Relaxed surfaces of Zn2BrI3 (Cmc21)

Miller indices refer to the conventional cell with roughly a = 8.3 Å, b = 16.2 Å, c = 7.0 Å. A slab's termination, or an adsorbate's site, needn't be the most stable one. Unless it was free, the lattice is the bulk crystal's, which may come from another functional.

A (010) slab (4 Br, 12 I and 8 Zn atoms), relaxed in r2SCAN:
24
Lattice="7.0035 0 0 0 8.1384 0 0 0 27.1434" pbc="T T F"
I 2.656 0 7.133
Br 2.715 4.069 7.356
I 6.124 2.046 8.426
I 6.124 6.093 8.426
Zn 3.502 2.067 8.545
Zn 3.502 6.071 8.545
Zn 0.002 2.069 10.873
Zn 0.002 6.069 10.873
I 2.624 2.041 10.992
I 2.624 6.097 10.992
Br 6.217 4.069 12.069
I 6.152 0 12.276
I 2.65 4.069 14.868
Br 2.715 0 15.075
I 6.126 2.028 16.151
I 6.126 6.11 16.151
Zn 3.504 2 16.271
Zn 3.504 6.139 16.271
Zn 0.001 2.002 18.599
Zn 0.001 6.136 18.599
I 2.623 2.023 18.717
I 2.623 6.115 18.717
Br 6.217 0 19.788
I 6.158 4.069 20.011

A (130) slab (6 Br, 18 I and 12 Zn atoms), relaxed in r2SCAN:
36
Lattice="7.0035 0 0 0 14.4474 0 0 0 27.3179" pbc="T T F"
I 6.025 11.887 7.04
Br 2.717 14.383 7.377
Zn 3.672 12.288 7.925
I 2.509 10.319 8.952
I 6.154 1.028 9.235
Zn 6.845 10.525 9.205
I 2.676 3.535 9.307
I 6.067 8.167 9.375
Zn 3.542 1.101 9.457
Br 6.214 11.843 11.206
Zn 0.03 14.137 11.301
I 2.67 13.993 11.351
I 6.155 4.495 11.487
Zn 3.539 4.494 11.643
Br 2.704 6.786 11.711
Zn 0.042 3.176 13.545
I 6.204 0.664 13.593
I 2.661 3.054 13.613
I 6.162 7.924 13.705
I 2.702 10.314 13.725
Zn 3.544 7.802 13.773
Br 6.206 4.192 15.607
Zn 0.037 6.484 15.675
I 2.653 6.483 15.831
Zn 3.532 11.289 16.016
I 6.171 11.432 15.967
Br 2.713 13.583 16.112
I 2.565 2.811 17.942
Zn 0.04 9.877 17.861
I 6.178 7.443 18.011
Zn 3.343 0.453 18.113
I 2.652 9.95 18.083
I 6.01 0.659 18.366
Zn 0.171 13.138 19.393
Br 6.219 11.043 19.941
I 2.523 13.538 20.278
